Relaxed point defects in BaLa3S4 (P63/mmc)

Each is one defect in a periodic cell, named by the atoms that it adds and removes. Nearby atoms may have rearranged, and its site needn't be the most stable one. Unless it was free, the lattice is the bulk crystal's, which may come from another functional.

One S vacancy (Ba8La24S31), relaxed in r2SCAN+rVV10:
63
Lattice="-8.3874 0 0 4.1937 -7.2637 0 0 0 28.0499" pbc="T T T"
La 0 -7.251 0.017
La -2.086 -3.638 0.017
La 2.086 -3.638 0.017
La 0 0 0.017
S -4.194 -4.842 1.683
S 0 -4.842 1.693
S -6.29 -1.211 1.683
S -2.097 -1.211 1.683
La -2.066 -6.035 3.302
La 2.066 -6.035 3.302
La 0 -2.457 3.302
La -4.194 -2.421 3.326
S -6.288 -3.63 5.011
S -2.1 -3.63 5.011
S -4.194 -0.003 5.011
Ba -4.194 -4.83 7.021
Ba 0 -4.842 7.001
Ba -6.28 -1.217 7.021
Ba -2.107 -1.217 7.021
S 0 -7.257 9.011
S -2.091 -3.635 9.011
S 2.091 -3.635 9.011
S 0 0 8.984
La -2.1 -6.055 10.696
La 2.1 -6.055 10.696
La -4.194 -2.421 10.692
La 0 -2.418 10.696
S -4.194 -4.84 12.341
S 0 -4.842 12.343
S -6.289 -1.212 12.341
S -2.099 -1.212 12.341
La -6.288 -3.631 14.021
La -2.099 -3.631 14.021
La -4.194 -0.003 14.021
La 0 0 14.02
S -2.097 -6.053 15.697
S 2.097 -6.053 15.697
S -4.194 -2.421 15.698
S 0 -2.422 15.697
La -4.194 -4.842 17.34
La 0 -4.842 17.34
La -6.29 -1.211 17.34
La -2.097 -1.211 17.34
S -2.097 -3.632 19.033
S 2.097 -3.632 19.033
S -4.194 0 19.033
S 0 0 19.032
Ba -2.097 -6.053 21.038
Ba 2.097 -6.053 21.038
Ba -4.194 -2.421 21.037
Ba 0 -2.422 21.038
S -2.097 -3.632 23.044
S 2.097 -3.632 23.044
S -4.194 0 23.044
S 0 0 23.041
La -4.194 -4.845 24.73
La 0 -4.842 24.734
La -6.293 -1.209 24.73
La -2.095 -1.209 24.73
S -2.1 -6.055 26.376
S 2.1 -6.055 26.376
S -4.194 -2.421 26.385
S 0 -2.418 26.376
